Relaxed structures: Fddd Ag2SO4(011) on R-3m NaYS2(10-14)

2 cells of Ag2SO4(011) on 3 of NaYS2(10-14), with [01-1] along [20-2-1]; the film is strained by +2.8% and −1.3% in the plane and −1.4% along its normal. The learned potential PET-MAD placed the film on the substrate, for up to three pairs of terminations. DFT then relaxed up to 6 Å on each side of the interface, with the rest of the substrate held and the rest of the film rigid, and the same atoms of each slab alone.

The interface (40 Ag, 21 Na, 80 O, 62 S and 21 Y atoms), relaxed in r2SCAN+rVV10:
224
Lattice="0 7.9919 0 -11.8761 0 0 0 0 51.2" pbc="T T F"
S -9.894 6.346 6.882
S -5.935 6.346 6.882
S -1.977 6.346 6.882
Na -11.873 4.247 7.003
Na -7.914 4.247 7.003
Na -3.955 4.247 7.003
S -9.896 2.053 7.081
S -5.938 2.053 7.081
S -1.979 2.053 7.081
Y -11.874 0.126 7.166
Y -7.916 0.126 7.166
Y -3.957 0.126 7.166
S -7.917 0.292 9.806
S -3.959 0.292 9.806
S 0 0.292 9.806
Y -9.897 2.21 9.811
Y -5.938 2.21 9.811
Y -1.979 2.21 9.811
Na -9.898 6.169 9.8
Na -5.94 6.169 9.8
Na -1.981 6.169 9.8
S -7.918 4.085 9.902
S -3.96 4.085 9.902
S -0.001 4.085 9.902
Na -7.917 0.148 12.643
Na -3.959 0.148 12.643
Na 0 0.148 12.643
S -9.897 2.248 12.572
S -5.938 2.248 12.572
S -1.979 2.248 12.572
Y -7.917 4.144 12.643
Y -3.959 4.144 12.643
Y 0 4.144 12.643
S -9.897 6.041 12.714
S -5.938 6.041 12.714
S -1.979 6.041 12.714
S -7.917 4.208 15.384
S -3.959 4.208 15.384
S 0 4.208 15.384
S -7.917 0.01 15.526
S -3.959 0.01 15.526
S 0 0.01 15.526
Na -9.897 2.109 15.455
Na -5.938 2.109 15.455
Na -1.979 2.109 15.455
Y -9.897 6.105 15.455
Y -5.938 6.105 15.455
Y -1.979 6.105 15.455
S -9.897 6.169 18.197
S -5.938 6.169 18.197
S -1.979 6.169 18.197
Y -7.917 0.074 18.267
Y -3.959 0.074 18.267
Y 0 0.074 18.267
S -9.897 1.971 18.338
S -5.938 1.971 18.338
S -1.979 1.971 18.338
Na -7.917 4.07 18.267
Na -3.959 4.07 18.267
Na 0 4.07 18.267
S -11.873 0.135 20.958
S -7.904 0.124 21.026
S -3.963 0.139 21.029
Y -1.996 2.003 21.05
S -11.873 3.915 21.004
Na -9.851 6.027 21.043
Na -2.021 6.02 21.038
Y -9.856 2.019 21.082
Y -5.946 2.021 21.112
S -3.967 3.884 21.226
Na -5.933 6.024 21.21
S -7.899 3.919 21.304
Y -0.006 4.102 23.598
Na -0.015 7.928 23.67
S -10.005 2.098 23.773
S -1.888 2.105 23.837
S -1.923 5.873 23.808
S -5.909 2.107 23.902
S -9.93 5.88 23.908
Y -3.873 4.092 24.001
Y -8.008 3.953 24.138
S -5.95 5.835 24.191
Na -8.086 7.919 24.171
Na -3.754 7.949 24.169
Ag -0.594 2.151 25.905
Ag -6.262 1.456 26.126
Ag -11.01 6.212 26.073
O -3.417 3.696 26.151
O -8.631 3.561 26.271
Ag -5.113 6.272 26.479
O -3.038 7.545 26.462
O -8.789 7.643 26.47
O -10.563 2.329 27.153
O -1.183 6.107 27.207
S -9.555 3.378 27.43
O -1.039 0.513 27.463
S -1.976 7.336 27.465
S -3.711 3.4 27.577
O -7.284 6.067 27.565
O -4.617 2.242 27.661
O -10.248 4.667 27.714
S -8.024 7.339 27.685
O -7.032 0.467 27.937
O -4.37 4.61 28.156
O -2.453 3.105 28.301
O -8.752 3.005 28.611
Ag -10.966 0.394 28.758
Ag -0.548 4.397 28.828
O -2.595 7.253 28.823
Ag -4.811 0.208 28.879
Ag -6.683 4.228 28.91
O -8.92 7.294 28.879
Ag -2.032 1.394 30.068
Ag -9.421 5.288 30.088
Ag -7.954 1.399 30.236
O -11.765 2.42 30.207
O -5.833 2.405 30.223
Ag -3.445 5.436 30.244
O -11.565 6.402 30.2
O -5.622 6.395 30.206
O -10.059 1.081 31.277
O -4.121 1.081 31.277
O -7.329 5.091 31.287
O -1.391 5.091 31.287
S -10.915 2.285 31.426
S -4.976 2.285 31.426
S -6.463 6.289 31.424
S -0.525 6.289 31.424
O -10.057 3.489 31.571
O -4.119 3.489 31.571
O -7.309 7.501 31.571
O -1.371 7.501 31.571
O -11.768 2.166 32.635
O -5.83 2.166 32.635
O -11.54 6.167 32.627
O -5.602 6.167 32.627
Ag -7.941 3.393 32.793
Ag -2.003 3.393 32.793
Ag -9.428 7.389 32.796
Ag -3.49 7.389 32.796
Ag -6.47 0.327 33.956
Ag -0.532 0.327 33.956
Ag -10.913 4.327 33.95
Ag -4.975 4.327 33.95
O -8.58 1.549 34.111
O -2.642 1.549 34.111
O -8.804 5.55 34.12
O -2.866 5.55 34.12
O -10.298 0.241 35.186
O -4.36 0.241 35.186
O -7.09 4.223 35.176
O -1.152 4.223 35.176
S -9.432 1.439 35.323
S -3.494 1.439 35.323
S -7.946 5.427 35.325
S -2.007 5.427 35.325
O -10.278 2.651 35.47
O -4.34 2.651 35.47
O -7.088 6.631 35.47
O -1.15 6.631 35.47
O -8.571 1.317 36.526
O -2.633 1.317 36.526
O -8.799 5.308 36.534
O -2.861 5.308 36.534
Ag -6.459 2.539 36.695
Ag -0.521 2.539 36.695
Ag -10.91 6.535 36.691
Ag -4.972 6.535 36.691
Ag -7.944 7.469 37.849
Ag -2.006 7.469 37.849
Ag -9.439 3.469 37.855
Ag -3.501 3.469 37.855
O -11.773 0.7 38.019
O -5.835 0.7 38.019
O -11.549 4.691 38.01
O -5.611 4.691 38.01
O -7.329 3.383 39.085
O -1.391 3.383 39.085
O -10.059 7.364 39.075
O -4.121 7.364 39.075
S -10.915 0.578 39.224
S -4.976 0.578 39.224
S -6.463 4.581 39.221
S -0.525 4.581 39.221
O -10.057 1.781 39.369
O -4.119 1.781 39.369
O -7.309 5.793 39.368
O -1.371 5.793 39.368
O -11.759 0.456 40.441
O -5.821 0.456 40.441
O -11.55 4.456 40.434
O -5.612 4.456 40.434
Ag -7.901 1.726 40.668
Ag -1.962 1.726 40.668
Ag -9.476 5.726 40.671
Ag -3.538 5.726 40.671
Ag -10.721 2.588 41.713
Ag -4.783 2.588 41.713
Ag -6.669 6.583 41.719
Ag -0.731 6.583 41.719
O -8.586 3.947 41.919
O -2.648 3.947 41.919
O -8.804 7.939 41.918
O -2.866 7.939 41.918
O -6.961 2.565 43.05
O -1.023 2.565 43.05
O -10.435 6.566 43.055
O -4.497 6.566 43.055
S -7.832 3.759 43.2
S -1.894 3.759 43.2
S -9.56 7.759 43.201
S -3.622 7.759 43.201
O -10.444 0.956 43.424
O -4.506 0.956 43.424
O -6.946 4.946 43.429
O -1.008 4.946 43.429
Ag -10.793 4.346 43.949
Ag -4.855 4.346 43.949
Ag -6.597 0.351 43.955
Ag -0.659 0.351 43.955
O -8.77 3.589 44.32
O -2.832 3.589 44.32
O -8.624 7.59 44.322
O -2.686 7.59 44.322

The strained slab of Fddd Ag2SO4(011) alone (40 Ag, 80 O and 20 S atoms), relaxed in r2SCAN+rVV10:
140
Lattice="0 7.9919 0 -11.8761 0 0 0 0 32" pbc="T T F"
O -8.698 3.184 7.009
O -2.763 3.189 7.011
O -8.815 7.16 7.006
O -2.88 7.152 7.003
Ag -6.666 2.423 7.373
Ag -0.73 2.426 7.37
Ag -10.844 6.401 7.377
Ag -4.909 6.397 7.38
O -10.512 1.835 7.927
O -4.572 1.834 7.93
O -7.009 5.805 7.934
O -1.067 5.804 7.929
S -7.892 6.998 8.14
S -1.953 6.996 8.134
S -9.606 3.008 8.153
S -3.668 3.008 8.157
O -7.019 0.203 8.279
O -1.082 0.203 8.269
O -10.454 4.215 8.346
O -4.517 4.214 8.353
O -8.821 2.79 9.411
O -2.879 2.79 9.412
O -8.658 6.831 9.418
O -2.716 6.83 9.415
Ag -10.803 0.198 9.611
Ag -4.859 0.196 9.613
Ag -6.7 4.181 9.63
Ag -0.758 4.182 9.628
Ag -7.918 1.031 10.655
Ag -1.978 1.027 10.651
Ag -9.489 5.032 10.664
Ag -3.55 5.035 10.666
O -11.777 2.324 10.892
O -5.839 2.324 10.892
O -11.572 6.314 10.881
O -5.634 6.314 10.881
O -10.071 0.992 11.959
O -4.133 0.992 11.959
O -7.341 5.002 11.968
O -1.403 5.002 11.968
S -10.926 2.197 12.108
S -4.988 2.197 12.108
S -6.475 6.201 12.105
S -0.537 6.201 12.105
O -10.069 3.401 12.253
O -4.131 3.401 12.253
O -7.321 7.412 12.252
O -1.383 7.412 12.252
O -11.78 2.078 13.317
O -5.842 2.078 13.317
O -11.552 6.078 13.309
O -5.614 6.078 13.309
Ag -7.952 3.304 13.474
Ag -2.014 3.304 13.474
Ag -9.44 7.3 13.477
Ag -3.502 7.3 13.477
Ag -6.482 0.239 14.637
Ag -0.543 0.239 14.637
Ag -10.925 4.239 14.632
Ag -4.987 4.239 14.632
O -8.592 1.461 14.793
O -2.654 1.461 14.793
O -8.816 5.462 14.801
O -2.878 5.462 14.801
O -10.31 0.152 15.867
O -4.372 0.152 15.867
O -7.102 4.134 15.858
O -1.164 4.134 15.858
S -9.444 1.351 16.004
S -3.506 1.351 16.004
S -7.957 5.339 16.007
S -2.019 5.339 16.007
O -10.29 2.562 16.151
O -4.352 2.562 16.151
O -7.1 6.543 16.151
O -1.162 6.543 16.151
O -8.583 1.228 17.208
O -2.645 1.228 17.208
O -8.811 5.22 17.216
O -2.873 5.22 17.216
Ag -6.471 2.45 17.376
Ag -0.533 2.45 17.376
Ag -10.922 6.446 17.373
Ag -4.984 6.446 17.373
Ag -9.451 3.381 18.536
Ag -3.513 3.381 18.536
Ag -7.956 7.381 18.53
Ag -2.018 7.381 18.53
O -11.785 0.612 18.7
O -5.847 0.612 18.7
O -11.561 4.603 18.691
O -5.623 4.603 18.691
O -7.341 3.295 19.766
O -1.403 3.295 19.766
O -10.071 7.276 19.757
O -4.133 7.276 19.757
S -10.926 0.489 19.906
S -4.988 0.489 19.906
S -6.475 4.493 19.903
S -0.537 4.493 19.903
O -7.321 5.705 20.05
O -1.383 5.705 20.05
O -10.069 1.693 20.05
O -4.131 1.693 20.05
O -11.77 0.367 21.123
O -5.832 0.367 21.123
O -11.562 4.367 21.115
O -5.624 4.367 21.115
Ag -7.912 1.637 21.35
Ag -1.974 1.637 21.35
Ag -9.488 5.637 21.353
Ag -3.55 5.637 21.353
Ag -10.733 2.5 22.395
Ag -4.795 2.5 22.395
Ag -6.681 6.495 22.4
Ag -0.743 6.495 22.4
O -8.597 3.858 22.6
O -2.659 3.858 22.6
O -8.816 7.851 22.6
O -2.878 7.851 22.6
O -6.973 2.477 23.732
O -1.034 2.477 23.732
O -10.447 6.478 23.736
O -4.509 6.478 23.736
S -7.844 3.671 23.882
S -1.906 3.671 23.882
S -9.571 7.67 23.882
S -3.633 7.67 23.882
O -10.456 0.868 24.105
O -4.518 0.868 24.105
O -6.958 4.857 24.11
O -1.02 4.857 24.11
Ag -6.609 0.262 24.637
Ag -0.671 0.262 24.637
Ag -10.804 4.257 24.631
Ag -4.866 4.257 24.631
O -8.781 3.501 25.001
O -2.843 3.501 25.001
O -8.636 7.502 25.004
O -2.698 7.502 25.004
